Relaxed crystal structures

Ba2OClF (Cmme), relaxed in r2SCAN+rVV10:
{"group": "Cmme", "cell": {"a": 6.069, "b": 13.338, "c": 6.069}, "sites": [["Ba", "8m", 0, 0.1004, 0.2272], ["O", "4a", 0.25, 0, 0], ["Cl", "4g", 0, 0.25, 0.762], ["F", "4b", 0.25, 0, 0.5]]}

Ba2Cu3O4Cl2 (I4/mmm), relaxed in r2SCAN+rVV10:
{"group": "I4/mmm", "cell": {"a": 5.489, "c": 13.816}, "sites": [["Ba", "4e", 0, 0, 0.3607], ["Cu", "4c", 0, 0.5, 0], ["Cu", "2a", 0, 0, 0], ["O", "8h", 0.2475, 0.2475, 0], ["Cl", "4d", 0, 0.5, 0.25]]}

Ba3B4O8Cl2 (P2/c), relaxed in r2SCAN+rVV10:
{"group": "P2/c", "cell": {"a": 18.159, "b": 4.446, "c": 7.452, "beta": 97.93}, "sites": [["Ba", "2e", 0, 0.2609, 0.25], ["Ba", "4g", 0.3403, 0.7564, 0.3634], ["B", "4g", 0.1329, 0.824, 0.1603], ["B", "4g", 0.2072, 0.3237, 0.1849], ["O", "4g", 0.0635, 0.7373, 0.1061], ["O", "4g", 0.1458, 0.1365, 0.1858], ["O", "4g", 0.1944, 0.6365, 0.2015], ["O", "4g", 0.2766, 0.2371, 0.1769], ["Cl", "4g", 0.4295, 0.2541, 0.5553]]}

BaBO2Cl (P21), relaxed in r2SCAN+rVV10:
{"group": "P2_1", "cell": {"a": 5.968, "b": 4.424, "c": 7.389, "beta": 106.64}, "sites": [["Ba", "2a", 0.6606, 0.255, 0.2535], ["B", "2a", 0.9002, 0.8321, 0.0204], ["O", "2a", 0.7088, 0.7397, 0.0633], ["O", "2a", 0.9204, 0.147, -0.0007], ["Cl", "2a", 0.2272, 0.2519, 0.427]]}

Ba2Pd3O4Cl2 (C2/m), no spin, relaxed in r2SCAN+rVV10:
{"group": "C2/m", "cell": {"a": 15.621, "b": 5.671, "c": 5.525, "beta": 113.51}, "sites": [["Ba", "4i", 0.3529, 0, 0.3535], ["Pd", "2a", 0, 0, 0], ["Pd", "2b", 0, 0.5, 0], ["Pd", "2c", 0, 0, 0.5], ["O", "8j", 0.037, 0.2453, 0.7973], ["Cl", "4i", 0.7538, 0, 0.2636]]}

Ba2Cr3O4Cl2 (I4/mmm), relaxed in r2SCAN:
{"group": "I4/mmm", "cell": {"a": 5.636, "c": 13.852}, "sites": [["Ba", "4e", 0, 0, 0.3603], ["Cr", "4c", 0, 0.5, 0], ["Cr", "2a", 0, 0, 0], ["O", "8h", 0.2498, 0.2498, 0], ["Cl", "4d", 0, 0.5, 0.25]]}
